Relaxed structures: Ru(0001) on BeO(11−20) (wurtzite structure)

The metal film is strained to fit the substrate, and the learned potential PET-MAD placed it. DFT then relaxed the substrate's upper half and the film's two nearest planes, with the rest of the film rigid.

The substrate's slab alone (42 Be and 42 O atoms), relaxed in r2SCAN+rVV10:
84
Lattice="-4.6535 0 0 0 -13.0873 0 0 0 27.671" pbc="T T F"
O -1.571 -12.52 5.5
O -3.082 -10.339 5.502
O -1.571 -8.158 5.5
O -3.082 -5.976 5.502
O -1.571 -3.795 5.5
O -3.082 -1.614 5.502
Be -1.718 -11.017 5.68
Be -2.934 -8.836 5.682
Be -1.718 -6.655 5.68
Be -2.934 -4.474 5.682
Be -1.718 -2.292 5.68
Be -2.934 -0.111 5.682
O -3.874 -12.554 6.801
Be -3.893 -10.906 6.768
O -0.779 -10.373 6.801
Be -0.759 -8.725 6.768
O -3.874 -8.192 6.801
Be -3.893 -6.544 6.768
O -0.779 -6.011 6.801
Be -0.759 -4.362 6.768
O -3.874 -3.829 6.801
Be -3.893 -2.181 6.768
O -0.779 -1.649 6.801
Be -0.759 0 6.768
O -1.545 -12.56 8.163
Be -1.554 -10.914 8.177
O -3.108 -10.379 8.164
Be -3.098 -8.733 8.178
O -1.545 -8.197 8.163
Be -1.554 -6.552 8.177
O -3.108 -6.016 8.164
Be -3.098 -4.371 8.178
O -1.545 -3.835 8.163
Be -1.554 -2.189 8.177
O -3.108 -1.654 8.164
Be -3.098 -0.008 8.178
O -3.878 -12.559 9.509
Be -3.878 -10.911 9.509
O -0.775 -10.378 9.509
Be -0.775 -8.73 9.509
O -3.878 -8.196 9.509
Be -3.878 -6.549 9.509
O -0.775 -6.015 9.509
Be -0.775 -4.368 9.509
O -3.878 -3.834 9.509
Be -3.878 -2.186 9.509
O -0.775 -1.653 9.509
Be -0.775 -0.005 9.509
Be -1.555 -10.914 10.84
Be -3.099 -8.733 10.841
Be -1.555 -6.551 10.84
Be -3.099 -4.37 10.841
Be -1.555 -2.189 10.84
Be -3.099 -0.008 10.841
O -1.545 -12.56 10.855
O -3.108 -10.379 10.856
O -1.545 -8.198 10.855
O -3.108 -6.016 10.856
O -1.545 -3.835 10.855
O -3.108 -1.654 10.856
O -3.874 -12.555 12.217
Be -3.893 -10.907 12.25
O -0.779 -10.374 12.217
Be -0.76 -8.726 12.25
O -3.874 -8.192 12.217
Be -3.893 -6.544 12.25
O -0.779 -6.011 12.217
Be -0.76 -4.363 12.25
O -3.874 -3.83 12.217
Be -3.893 -2.182 12.25
O -0.779 -1.649 12.217
Be -0.76 -0.001 12.25
Be -1.719 -11.019 13.334
Be -2.933 -8.838 13.334
Be -1.719 -6.657 13.334
Be -2.933 -4.476 13.334
Be -1.719 -2.294 13.334
Be -2.933 -0.113 13.334
O -1.572 -12.521 13.517
O -3.082 -10.339 13.517
O -1.572 -8.159 13.517
O -3.082 -5.977 13.517
O -1.572 -3.796 13.517
O -3.082 -1.615 13.517

The strained film alone (40 Ru atoms), relaxed in r2SCAN+rVV10:
40
Lattice="-4.6535 0 0 0 -13.0873 0 0 0 27.671" pbc="T T F"
Ru -1.27 -12.165 15.798
Ru -3.597 -10.856 15.798
Ru -1.27 -9.548 15.798
Ru -3.597 -8.239 15.798
Ru -1.27 -6.93 15.798
Ru -3.597 -5.621 15.798
Ru -1.27 -4.313 15.798
Ru -3.597 -3.004 15.798
Ru -1.27 -1.695 15.798
Ru -3.597 -0.387 15.798
Ru -4.386 -12.165 17.877
Ru -2.059 -10.856 17.877
Ru -4.386 -9.548 17.877
Ru -2.059 -8.239 17.877
Ru -4.386 -6.93 17.877
Ru -2.059 -5.622 17.877
Ru -4.386 -4.313 17.877
Ru -2.059 -3.004 17.877
Ru -4.386 -1.695 17.877
Ru -2.059 -0.387 17.877
Ru -1.272 -12.165 20.025
Ru -3.599 -10.856 20.025
Ru -1.272 -9.547 20.025
Ru -3.599 -8.238 20.025
Ru -1.272 -6.93 20.025
Ru -3.599 -5.621 20.025
Ru -1.272 -4.312 20.025
Ru -3.599 -3.004 20.025
Ru -1.272 -1.695 20.025
Ru -3.599 -0.386 20.025
Ru -4.374 -12.165 22.153
Ru -2.047 -10.856 22.153
Ru -4.374 -9.547 22.153
Ru -2.047 -8.238 22.153
Ru -4.374 -6.93 22.153
Ru -2.047 -5.621 22.153
Ru -4.374 -4.312 22.153
Ru -2.047 -3.004 22.153
Ru -4.374 -1.695 22.153
Ru -2.047 -0.386 22.153
